Relaxed structures: CdTe/CdSe0.4375Te0.5625 on CdTe(001)

Each layer is strained to the substrate's lattice, and an alloy is one quasirandom cell.

A superlattice of the two layers (Cd48Se9Te39), relaxed in r2SCAN:
96
Lattice="9.232 0 0 0 9.232 0 0 0 37.7783" pbc="T T T"
Cd 9.228 0.07 0.825
Cd 0.015 4.544 0.783
Cd 4.596 4.606 0.837
Cd 4.619 0.008 0.883
Te 6.937 4.601 2.419
Te 2.291 0.014 2.469
Te 6.94 0.015 2.471
Te 2.29 4.6 2.455
Cd 2.306 2.31 4.099
Cd 6.925 2.323 4.088
Cd 2.29 6.92 4.063
Cd 6.939 6.91 4.053
Te 4.619 2.312 5.71
Te 9.228 2.311 5.715
Te 4.618 6.92 5.671
Te 9.228 6.92 5.703
Cd 4.615 4.627 7.319
Cd 9.231 4.619 7.332
Cd 4.617 9.221 7.313
Cd 9.229 9.228 7.327
Te 2.31 4.618 8.946
Te 6.92 4.618 8.947
Te 2.31 9.23 8.946
Te 6.92 9.23 8.946
Cd 2.306 2.31 10.57
Cd 6.925 2.309 10.568
Cd 2.307 6.922 10.57
Cd 6.923 6.924 10.568
Te 4.617 2.314 12.189
Te 9.229 2.313 12.198
Te 4.617 6.918 12.189
Te 9.229 6.918 12.19
Cd 4.614 0 13.798
Cd 4.625 4.616 13.82
Cd 9.221 4.621 13.829
Cd 0.001 9.227 13.808
Te 2.312 4.626 15.433
Te 2.313 9.223 15.423
Te 6.919 9.222 15.42
Te 6.919 4.624 15.469
Cd 2.308 2.307 17.031
Cd 6.925 2.284 17.051
Cd 2.336 6.926 17.065
Cd 6.896 6.947 17.086
Te 0.01 2.284 18.659
Te 4.607 2.281 18.665
Te 4.606 6.947 18.733
Te 0.01 6.953 18.661
Cd 9.223 4.62 20.234
Cd 0.081 0.001 20.326
Cd 4.628 4.583 20.285
Cd 4.535 0.031 20.372
Se 2.291 0.025 21.837
Te 2.29 4.598 21.845
Te 6.943 0.02 21.883
Te 6.946 4.594 21.895
Cd 2.305 7.024 23.301
Cd 2.228 2.217 23.38
Cd 7.02 2.299 23.545
Cd 6.93 6.93 23.473
Se 0.066 2.293 24.952
Te 4.565 2.293 24.974
Te 0.063 6.938 24.999
Te 4.557 6.938 24.995
Cd 0.111 0.113 26.489
Cd 0.118 4.503 26.461
Cd 4.506 0.009 26.612
Cd 4.5 4.606 26.582
Te 6.962 0.035 28.011
Se 2.268 4.583 28.042
Te 6.962 4.58 28.007
Se 2.268 0.035 28.053
Cd 2.212 6.921 29.376
Cd 2.296 2.313 29.476
Cd 7.034 6.931 29.556
Cd 6.93 2.299 29.66
Se 0.056 2.292 30.944
Se 4.558 2.286 30.928
Se 0.065 6.944 30.958
Te 4.565 6.939 30.952
Cd 0.032 4.611 32.287
Cd 0.107 0.011 32.362
Cd 4.587 4.503 32.398
Cd 4.501 0.107 32.469
Se 2.267 0.049 33.945
Te 6.956 0.045 33.89
Te 6.961 4.569 33.91
Te 2.27 4.576 33.978
Cd 6.924 6.931 35.442
Cd 2.301 7.031 35.381
Cd 2.175 2.209 35.528
Cd 7.056 2.295 35.588
Te 4.602 2.287 37.016
Te 0.013 6.943 37.039
Te 4.597 6.943 37.027
Se 0.016 2.287 37.101
